Relaxed surfaces of La3BiO7 (Cmcm)

Miller indices refer to the conventional cell with roughly a = 11.3 Å, b = 7.8 Å, c = 7.9 Å. A slab's termination, or an adsorbate's site, needn't be the most stable one. Unless it was free, the lattice is the bulk crystal's, which may come from another functional.

A (101) slab (8 Bi, 24 La and 56 O atoms), relaxed in r2SCAN with the first 34 atoms held:
88
Lattice="7.7414 0 0 0 13.7655 0 0 0 28.6133" pbc="T T F"
O 1.49 1.329 12.079
O 2.38 8.212 12.079
La 2.247 3.623 12.549
La 1.624 10.506 12.549
La 0 6.872 12.685
Bi 3.871 6.872 12.685
Bi 0 13.755 12.685
La 3.871 13.755 12.685
La 6.118 3.238 12.821
La 5.494 10.121 12.821
O 5.361 5.532 13.291
O 6.251 12.415 13.291
O 4.033 2.34 13.456
O 7.579 9.222 13.456
O 2.38 5.853 13.745
O 1.49 12.735 13.745
O 7.034 1.135 14.307
O 4.578 8.018 14.307
O 1.49 3.3 14.868
O 2.38 10.182 14.868
O 7.579 6.813 15.158
O 4.033 13.695 15.158
O 6.251 3.62 15.322
O 5.361 10.503 15.322
La 5.494 5.914 15.792
La 6.118 12.797 15.792
Bi 0 2.28 15.928
La 3.871 2.28 15.928
La 0 9.163 15.928
Bi 3.871 9.163 15.928
La 1.624 5.529 16.064
La 2.247 12.412 16.064
O 1.49 0.94 16.535
O 2.38 7.823 16.535
O 3.852 2.544 8.337
O 2.27 5.579 8.492
O 1.575 12.586 8.532
O 6.117 12.647 8.741
O 5.44 5.723 8.774
O 7.656 2.305 8.926
O 3.992 9.143 8.938
La 5.642 1.289 9.335
Bi 3.844 4.442 9.293
La 1.916 1.234 9.39
La 5.915 8.017 9.416
Bi 0.008 11.586 9.427
La 3.827 11.455 9.503
La 0.026 4.561 9.563
La 2.25 7.739 9.627
O 1.397 10.08 9.878
O 2.178 3.441 10.233
O 0.123 6.987 10.201
O 3.764 0.039 10.262
O 6.275 10.349 10.296
O 5.299 3.516 10.544
O 3.31 5.844 10.968
O 0.623 12.446 11.183
O 6.204 0.976 11.675
O 5.432 7.911 11.683
O 3.715 11.354 11.843
O 0.132 4.585 11.927
O 3.738 4.568 16.686
O 0.156 11.564 16.771
O 6.18 1.241 16.931
O 5.408 8.177 16.938
O 3.248 10.472 17.431
O 0.56 3.308 17.645
O 6.313 5.636 18.069
O 5.337 12.569 18.318
O 3.748 2.165 18.412
O 1.692 5.711 18.38
O 0.107 9.113 18.351
O 2.473 12.838 18.735
La 1.62 1.413 18.987
La 3.844 4.591 19.05
La 0.043 11.463 19.111
La 5.697 1.135 19.197
La 1.955 7.918 19.223
Bi 3.863 11.331 19.186
Bi 0.027 4.71 19.32
La 5.97 7.864 19.278
O 7.62 0.009 19.675
O 3.956 6.847 19.687
O 6.172 3.429 19.84
O 5.495 10.27 19.872
O 1.6 3.573 20.121
O 2.296 10.331 20.081
O 0.019 6.608 20.277

A (101) slab (8 Bi, 24 La and 56 O atoms), relaxed in r2SCAN with the first 42 atoms held:
88
Lattice="7.7414 0 0 0 13.7655 0 0 0 29.7368" pbc="T T F"
O 2.38 5.601 12.187
O 1.49 12.484 12.187
O 7.579 2.231 12.476
O 4.033 9.114 12.476
O 5.361 5.921 12.64
O 6.251 12.804 12.64
La 5.494 1.333 13.111
La 6.118 8.215 13.111
La 0 4.581 13.247
Bi 3.871 4.581 13.247
Bi 0 11.464 13.247
La 3.871 11.464 13.247
La 1.624 0.947 13.383
La 2.247 7.83 13.383
O 2.38 3.242 13.853
O 1.49 10.124 13.853
O 3.708 0.049 14.017
O 0.162 6.932 14.017
O 5.361 3.562 14.307
O 6.251 10.445 14.307
O 3.163 5.727 14.868
O 0.707 12.61 14.868
O 6.251 1.009 15.43
O 5.361 7.892 15.43
O 0.162 4.522 15.719
O 3.708 11.405 15.719
O 1.49 1.329 15.884
O 2.38 8.212 15.884
La 2.247 3.623 16.354
La 1.624 10.506 16.354
La 0 6.872 16.49
Bi 3.871 6.872 16.49
Bi 0 13.755 16.49
La 3.871 13.755 16.49
La 6.118 3.238 16.626
La 5.494 10.121 16.626
O 5.361 5.532 17.096
O 6.251 12.415 17.096
O 4.033 2.34 17.261
O 7.579 9.222 17.261
O 2.38 5.853 17.55
O 1.49 12.735 17.55
O 3.708 0.278 8.887
O 7.705 7.139 8.944
O 6.16 10.202 9.051
O 2.443 3.382 9.246
O 1.648 10.22 9.273
O 3.787 6.887 9.441
O 0.111 13.712 9.477
La 1.779 5.877 9.879
Bi 7.729 9.073 9.861
La 2.058 12.566 9.854
Bi 3.756 2.006 10
La 5.764 5.932 10.08
La 3.891 9.178 10.121
La 6.002 12.44 10.097
La 0.17 2.17 10.194
O 5.617 1.229 10.588
O 7.61 4.553 10.698
O 6.027 8.034 10.794
O 3.987 11.54 10.835
O 2.267 1.195 11.129
O 1.411 8.084 11.108
O 4.457 3.37 11.547
O 7.164 10.428 11.515
O 7.155 1.201 18.189
O 4.448 7.908 18.221
O 1.604 3.376 18.608
O 2.46 10.253 18.628
O 7.625 6.797 18.902
O 5.585 10.302 18.942
O 4.002 0.018 19.039
O 5.995 3.342 19.149
La 3.701 2.4 19.543
La 5.61 5.896 19.64
La 7.721 9.158 19.616
Bi 0.114 2.565 19.737
La 5.848 12.404 19.657
La 1.813 5.771 19.883
Bi 3.883 9.264 19.876
La 2.091 12.46 19.858
O 3.759 4.624 20.259
O 0.084 11.45 20.296
O 1.428 1.189 20.491
O 2.223 8.116 20.464
O 5.452 8.134 20.685
O 3.907 11.198 20.792
O 0.163 4.293 20.85

A (110) slab (4 Bi, 12 La and 28 O atoms), relaxed in r2SCAN with the first 19 atoms held:
44
Lattice="6.8255 0 0 0 7.9414 0 0 0 28.3924" pbc="T T F"
La 2.801 5.956 12.027
Bi 6.585 0 12.15
Bi 6.585 3.971 12.15
La 3.543 1.985 12.273
O 1.794 0.278 12.558
O 1.794 3.693 12.558
O 0.161 5.956 12.732
O 6.241 0.278 14.196
O 6.241 3.693 14.196
O 3.077 5.956 14.368
O 3.261 1.985 14.635
La 5.385 5.956 14.948
La 1.955 0 15.338
La 1.955 3.971 15.338
La 5.35 1.985 15.728
O 0.648 5.956 16.041
O 0.832 1.985 16.308
O 4.494 4.248 16.479
O 4.494 7.664 16.479
O 2.051 3.806 8.064
O 5.454 5.882 8.148
O 5.584 1.991 8.358
La 0.901 5.749 8.542
La 4.255 3.935 8.933
La 0.881 2.139 9.243
La 4.622 7.876 9.192
O 2.941 6.156 9.659
O 3.131 1.818 9.971
O 0.159 4.244 10.138
O 0.112 7.675 10.065
O 6.163 1.986 11.562
O 4.554 4.256 11.7
O 4.573 7.631 11.755
O 3.801 2.048 17.791
O 2.051 7.616 17.791
La 0.445 6.016 18.381
Bi 4.098 0.014 18.537
Bi 4.241 3.999 18.458
O 2.183 4.229 18.513
La 1.187 1.825 18.681
O 6.194 0.273 18.796
O 6.223 3.642 18.842
O 4.747 5.948 19.019
O 3.014 0.737 20.07

A (001) slab (8 Bi, 24 La and 56 O atoms), relaxed in r2SCAN with the first 44 atoms held:
88
Lattice="6.8255 0 0 1.9545 12.7524 0 0 0 29.8151" pbc="T T F"
O 2.539 1.142 11.791
O 6.986 2.78 11.791
O 6.929 7.518 11.791
O 4.55 9.156 11.791
La 0 0 12.068
Bi 2.195 3.188 12.068
La 4.39 6.376 12.068
Bi 6.585 9.564 12.068
O 4.23 3.597 12.346
O 1.851 5.235 12.346
O 1.794 9.973 12.346
O 6.241 11.611 12.346
La 3.395 0.39 14.054
O 5.703 0.97 14.054
O 1.794 2.606 14.054
La 5.979 3.311 14.054
O 5.697 5.673 14.054
La 7.785 6.767 14.054
O 3.267 7.346 14.054
O 6.184 8.982 14.054
La 3.543 9.687 14.054
O 3.261 12.05 14.054
O 4.23 3.597 15.761
O 1.851 5.235 15.761
O 1.794 9.973 15.761
O 6.241 11.611 15.761
La 0 0 16.039
Bi 2.195 3.188 16.039
La 4.39 6.376 16.039
Bi 6.585 9.564 16.039
O 2.539 1.142 16.317
O 6.986 2.78 16.317
O 6.929 7.518 16.317
O 4.55 9.156 16.317
O 5.519 0.703 18.024
La 5.237 3.065 18.024
O 2.596 3.771 18.024
O 5.513 5.406 18.024
La 0.995 5.986 18.024
O 3.083 7.079 18.024
La 2.801 9.441 18.024
O 6.986 10.147 18.024
O 3.077 11.782 18.024
La 5.385 12.362 18.024
O 1.042 1.423 7.527
O 3.156 4.634 7.541
O 1.722 9.92 7.843
O 6.22 11.502 7.866
Bi 2.085 3.035 8.217
Bi 6.56 9.478 8.17
La 8.557 12.418 8.169
La 4.488 6.469 8.288
O 6.848 7.417 8.324
O 4.573 8.959 8.352
O 3.656 1.777 8.723
O 7.113 3.962 8.704
La 5.26 3.064 10.047
O 3.054 7.066 9.994
O 3.13 11.761 9.956
La 5.399 12.475 10.006
O 5.672 0.641 10.102
O 2.627 3.849 10.123
O 5.404 5.489 10.14
La 0.965 5.917 10.055
La 2.83 9.424 10.05
O 7.003 10.121 10.094
O 2.623 1.223 19.671
O 7.032 2.887 19.671
O 7.013 7.599 19.671
O 4.597 9.263 19.671
Bi 2.242 3.256 20.048
La 4.322 6.278 20.049
Bi 6.632 9.632 20.048
La 8.712 12.654 20.05
O 4.285 3.69 20.298
O 1.919 5.32 20.298
O 1.849 10.067 20.298
O 6.309 11.696 20.298
La 3.286 0.582 21.815
O 5.509 1.134 21.795
La 6.196 3.277 21.815
O 5.919 5.551 21.795
La 7.676 6.958 21.815
O 3.074 7.51 21.795
La 3.761 9.654 21.815
O 3.483 11.927 21.795
O 1.848 2.683 22.01
O 6.238 9.06 22.01

A (010) slab (6 Bi, 18 La and 42 O atoms), relaxed in r2SCAN with the first 22 atoms held:
66
Lattice="7.9414 0 0 0 11.2438 0 0 0 26.4689" pbc="T T F"
O 1.985 5.622 11.691
O 5.956 1.475 12.236
O 5.956 9.769 12.236
La 0 0 12.398
La 3.971 0 12.398
Bi 0 5.622 12.398
Bi 3.971 5.622 12.398
O 1.985 1.475 12.56
O 1.985 9.769 12.56
O 5.956 5.622 13.105
O 0.278 4.178 13.888
O 3.693 4.178 13.888
O 0.278 7.066 13.888
O 3.693 7.066 13.888
La 5.956 3.047 14.022
La 5.956 8.197 14.022
La 1.985 2.575 14.645
La 1.985 8.669 14.645
O 4.248 1.444 14.778
O 7.664 1.444 14.778
O 4.248 9.8 14.778
O 7.664 9.8 14.778
O 1.985 0 7.626
O 5.956 0 8.262
O 5.956 4.198 8.456
O 5.956 7.045 8.456
Bi 0.121 0 8.557
Bi 3.849 0 8.557
O 1.985 4.214 8.742
La 3.981 5.622 8.75
La 7.931 5.622 8.75
O 1.985 7.03 8.742
O 0.204 1.427 10.003
O 3.767 1.427 10.003
O 0.204 9.816 10.003
O 3.767 9.816 10.003
La 5.956 2.671 10.092
La 5.956 8.573 10.092
La 1.985 3.06 10.671
La 1.985 8.184 10.671
O 4.242 4.196 10.878
O 7.671 4.196 10.878
O 4.242 7.047 10.878
O 7.671 7.047 10.878
O 1.985 0 15.549
O 5.956 4.073 16.167
O 5.956 7.17 16.167
Bi 3.975 0 16.299
Bi 7.937 0 16.299
La 0.009 5.622 16.437
La 3.962 5.622 16.437
O 1.985 4.163 16.453
O 1.985 7.081 16.453
O 5.956 0 17.079
O 0.324 1.568 17.632
O 3.647 1.568 17.632
O 0.324 9.676 17.632
O 3.647 9.676 17.632
La 5.956 2.746 17.945
La 5.956 8.498 17.945
La 1.985 3.087 18.421
O 4.076 4.165 18.445
O 7.836 4.165 18.445
O 4.076 7.079 18.445
O 7.836 7.079 18.445
La 1.985 8.156 18.421

A (010) slab (6 Bi, 18 La and 42 O atoms), relaxed in r2SCAN with the first 22 atoms held:
66
Lattice="7.9414 0 0 0 11.2438 0 0 0 26.4689" pbc="T T F"
O 1.985 5.622 11.691
O 5.956 1.475 12.236
O 5.956 9.769 12.236
La 0 0 12.398
La 3.971 0 12.398
Bi 0 5.622 12.398
Bi 3.971 5.622 12.398
O 1.985 1.475 12.56
O 1.985 9.769 12.56
O 5.956 5.622 13.105
O 0.278 4.178 13.888
O 3.693 4.178 13.888
O 0.278 7.066 13.888
O 3.693 7.066 13.888
La 5.956 3.047 14.022
La 5.956 8.197 14.022
La 1.985 2.575 14.645
La 1.985 8.669 14.645
O 4.248 1.444 14.778
O 7.664 1.444 14.778
O 4.248 9.8 14.778
O 7.664 9.8 14.778
O 1.985 0 7.618
O 5.956 0 8.384
O 5.956 4.198 8.462
O 5.956 7.045 8.462
Bi 0.128 0 8.559
Bi 3.843 0 8.559
O 1.985 4.225 8.747
O 1.985 7.019 8.747
La 3.991 5.622 8.766
La 7.921 5.622 8.766
O 0.216 1.427 10.02
O 3.755 1.427 10.02
O 0.216 9.817 10.02
O 3.755 9.817 10.02
La 5.956 2.645 10.092
La 5.956 8.598 10.092
La 1.985 3.049 10.674
La 1.985 8.195 10.674
O 4.246 4.193 10.882
O 7.666 4.193 10.882
O 4.246 7.051 10.882
O 7.666 7.051 10.882
O 1.985 0 15.55
O 5.956 4.073 16.167
O 5.956 7.17 16.167
Bi 3.976 0 16.298
Bi 7.936 0 16.298
La 0.008 5.622 16.439
La 3.963 5.622 16.439
O 1.985 4.161 16.455
O 1.985 7.082 16.455
O 5.956 0 17.079
O 0.322 1.567 17.634
O 3.648 1.567 17.634
O 0.322 9.677 17.634
O 3.648 9.677 17.634
La 5.956 2.745 17.946
La 5.956 8.499 17.946
La 1.985 3.086 18.422
O 4.081 4.163 18.445
O 7.831 4.163 18.445
O 4.081 7.081 18.445
O 7.831 7.081 18.445
La 1.985 8.158 18.422

A (101) slab (16 Bi, 48 La and 112 O atoms), relaxed in r2SCAN:
176
Lattice="13.7655 0 0 0 15.4827 0 0 0 28.6133" pbc="T T F"
O 0.249 11.655 8.304
O 7.132 15.439 8.304
O 10.12 1.623 8.454
O 3.237 9.989 8.454
O 3.501 5.417 8.697
O 10.383 6.195 8.697
O 3.421 13.138 8.721
O 10.304 13.957 8.721
O 6.761 3.93 8.827
O 13.644 7.682 8.827
O 3.199 2.221 8.921
O 0.299 3.453 8.935
O 7.182 8.159 8.935
O 10.081 9.391 8.921
O 0.061 0.034 9.1
O 6.943 11.578 9.1
Bi 9.013 0.05 9.273
La 5.774 1.918 9.285
La 12.72 5.631 9.349
La 5.837 5.981 9.349
La 12.657 9.694 9.285
Bi 2.13 11.562 9.273
La 12.75 13.46 9.318
La 5.868 13.635 9.318
Bi 2.246 3.983 9.402
Bi 9.129 7.629 9.402
La 12.295 1.752 9.495
La 5.413 9.86 9.495
La 9.246 11.836 9.53
La 2.363 15.259 9.53
La 9.068 3.817 9.578
La 2.186 7.795 9.578
O 7.95 1.686 10.23
O 1.067 9.926 10.23
O 11.564 11.62 10.2
O 4.681 15.474 10.2
O 11.428 3.784 10.262
O 1.213 5.629 10.314
O 8.096 5.983 10.314
O 4.545 7.828 10.262
O 1.24 13.089 10.485
O 8.123 14.006 10.485
O 10.308 0.603 10.987
O 3.425 11.009 10.987
O 2.715 3.594 11.407
O 9.598 8.018 11.407
O 5.563 5.399 11.637
O 12.445 6.213 11.637
O 5.578 13.168 11.711
O 12.461 13.927 11.711
O 5.65 2.35 11.799
O 12.532 9.262 11.799
O 2.229 0.143 11.851
O 12.778 1.517 11.919
O 5.896 10.095 11.919
O 9.112 11.469 11.851
O 9.068 3.753 11.988
O 2.186 7.859 11.988
Bi 11.43 0.017 12.645
La 8.219 1.651 12.564
Bi 4.506 3.877 12.618
Bi 11.389 7.735 12.618
La 1.336 9.961 12.564
Bi 4.547 11.595 12.645
La 11.485 11.619 12.616
La 4.602 15.476 12.616
La 1.219 2.13 12.678
La 11.433 3.885 12.703
La 4.55 7.727 12.703
La 8.102 9.482 12.678
La 7.872 5.614 12.785
La 0.99 5.998 12.785
La 7.806 13.296 12.785
La 0.923 13.798 12.785
O 3.215 13.059 13.341
O 10.098 14.036 13.341
O 3.35 5.461 13.382
O 10.233 6.151 13.382
O 0.016 11.726 13.396
O 6.899 15.369 13.396
O 0.02 3.99 13.472
O 6.902 7.622 13.472
O 10.464 1.584 13.663
O 3.523 2.356 13.693
O 10.406 9.256 13.693
O 3.581 10.028 13.663
O 5.759 4.397 14.263
O 12.641 7.215 14.263
O 5.695 12.138 14.35
O 12.578 14.957 14.35
O 1.048 1.514 14.92
O 7.931 10.098 14.92
O 7.872 2.287 14.951
O 0.99 9.325 14.951
O 11.434 11.732 15.141
O 4.551 15.363 15.141
O 11.438 3.985 15.217
O 4.555 7.627 15.217
O 8.103 13.202 15.231
O 1.221 13.893 15.231
O 8.238 5.317 15.272
O 1.356 6.295 15.272
La 3.648 5.555 15.829
La 10.53 6.057 15.829
La 3.581 13.355 15.828
La 10.464 13.739 15.828
La 3.352 1.74 15.936
La 10.235 9.872 15.936
La 0.021 11.627 15.91
La 6.903 15.468 15.91
La 10.117 2.219 16.049
Bi 6.907 3.853 15.968
La 13.734 3.878 15.998
La 6.852 7.734 15.998
Bi 0.024 7.759 15.968
La 3.235 9.393 16.049
Bi 6.948 11.619 15.995
Bi 0.065 15.476 15.995
O 9.268 0.118 16.626
O 2.385 11.494 16.626
O 5.558 2.354 16.695
O 12.441 9.258 16.695
O 12.687 1.521 16.814
O 2.342 3.728 16.762
O 9.225 7.884 16.762
O 5.804 10.091 16.814
O 5.876 5.426 16.902
O 12.758 6.186 16.902
O 5.891 13.14 16.976
O 12.774 13.954 16.976
O 1.856 0.277 17.207
O 8.739 11.335 17.207
O 8.029 3.267 17.626
O 1.146 8.345 17.626
O 10.214 5.348 18.128
O 3.331 6.264 18.128
O 10.24 13.37 18.299
O 3.358 13.725 18.299
O 6.908 0.087 18.351
O 10.386 2.185 18.383
O 13.655 3.879 18.413
O 6.772 7.733 18.413
O 3.503 9.427 18.383
O 0.025 11.525 18.351
La 9.268 0.053 19.035
La 2.385 11.559 19.035
La 6.041 2.119 19.118
La 2.208 4.094 19.083
La 9.09 7.518 19.083
La 12.924 9.493 19.118
Bi 9.208 11.724 19.211
Bi 2.325 15.371 19.211
La 12.562 1.952 19.329
Bi 9.324 3.82 19.34
La 12.469 5.718 19.295
La 5.586 5.894 19.295
Bi 2.441 7.792 19.34
La 5.679 9.66 19.329
La 12.499 13.373 19.264
La 5.617 13.722 19.264
O 4.51 3.836 19.513
O 11.393 7.776 19.513
O 4.272 0.418 19.678
O 1.372 1.649 19.692
O 8.255 9.963 19.692
O 11.155 11.194 19.678
O 4.692 11.672 19.786
O 11.575 15.423 19.786
O 8.033 5.397 19.892
O 1.15 6.215 19.892
O 7.953 13.158 19.917
O 1.07 13.936 19.917
O 8.216 2.248 20.16
O 1.334 9.364 20.16
O 11.205 3.914 20.309
O 4.322 7.698 20.309
